Relaxed structures: BaTlO6I

In BaTlO6I, one O atom in 18 was replaced by N or F. All runs used one cell of 27 atoms, in which the atoms and the lattice relaxed.

N substituting for O in BaTlO6I (P312), 1 in 18, spin-polarized, relaxed in HSE06:
27
Lattice="-2.7863 -4.7954 5.6037 5.5544 0.0513 5.6393 -2.768 4.8661 5.6747" pbc="T T T"
O -0.762 -1.853 4.546
N 1.953 0.325 4.513
O -1.294 1.632 4.479
Tl 0.014 0.063 5.513
I -0.025 -3.182 5.641
Tl -2.764 4.861 5.679
O -1.861 0.36 6.644
O 0.666 -1.804 6.704
O 3.622 0.345 6.748
O -2.081 3.003 6.727
O -1.536 -3.306 6.754
O 1.286 1.57 6.806
Ba 2.746 -1.566 8.441
Ba -2.744 -1.471 8.421
Ba 0.017 3.175 8.405
O -0.708 -1.779 10.203
O -3.609 0.368 10.232
O 1.913 0.425 10.169
O -1.268 1.602 10.2
O 2.007 3.092 10.243
O 1.567 -3.149 10.25
I 0.018 -3.103 11.329
Tl -0.004 0.106 11.28
I 2.774 1.708 11.254
O 0.696 -1.73 12.401
O -1.914 0.405 12.395
O 1.293 1.55 12.412

N substituting for O in BaTlO6I (P312), 1 in 18, spin-polarized, relaxed in PBEsol:
27
Lattice="-2.7997 -4.8059 5.5456 5.5751 0.0506 5.5771 -2.779 4.8711 5.6121" pbc="T T T"
N 1.975 0.326 4.436
O -1.296 1.646 4.388
O -0.781 -1.854 4.468
Tl 0.026 0.071 5.429
I -0.028 -3.187 5.586
Tl -2.775 4.867 5.609
I 2.807 1.689 5.666
O -1.855 0.345 6.591
O -1.553 -3.316 6.723
O 0.668 -1.794 6.664
O 3.638 0.328 6.707
O -2.087 3.01 6.686
O 1.281 1.562 6.773
Ba 2.753 -1.58 8.344
Ba -2.751 -1.474 8.324
Ba 0.009 3.184 8.313
O 1.919 0.405 10.021
O 1.58 -3.142 10.118
O -0.731 -1.78 10.068
O -3.621 0.347 10.095
O -1.268 1.608 10.058
O 1.989 3.097 10.106
I 2.784 1.704 11.127
Tl -0.005 0.104 11.155
O 0.693 -1.731 12.304
O -1.916 0.396 12.3
O 1.295 1.536 12.316

N substituting for O in BaTlO6I (P312), 1 in 18, spin-polarized, relaxed in r2SCAN:
27
Lattice="-2.8052 -4.8059 5.5897 5.5767 0.0576 5.6229 -2.7821 4.8811 5.6666" pbc="T T T"
O -1.312 1.656 4.444
O -0.785 -1.861 4.521
N 1.986 0.325 4.48
Tl 0.018 0.074 5.458
I -0.032 -3.183 5.634
I 2.814 1.7 5.719
Tl -2.775 4.878 5.668
O -1.859 0.359 6.626
O 0.657 -1.791 6.696
O 3.644 0.347 6.746
O -2.093 3.011 6.729
O -1.549 -3.312 6.761
O 1.289 1.548 6.804
Ba 2.745 -1.565 8.407
Ba -2.757 -1.456 8.393
Ba 0.018 3.175 8.377
O 1.914 0.432 10.127
O 1.572 -3.124 10.228
O -0.734 -1.78 10.177
O -3.624 0.363 10.211
O -1.284 1.621 10.168
O 1.988 3.109 10.22
I 2.78 1.72 11.226
Tl -0.012 0.116 11.253
O 0.672 -1.728 12.402
O -1.923 0.421 12.394
O 1.302 1.545 12.409
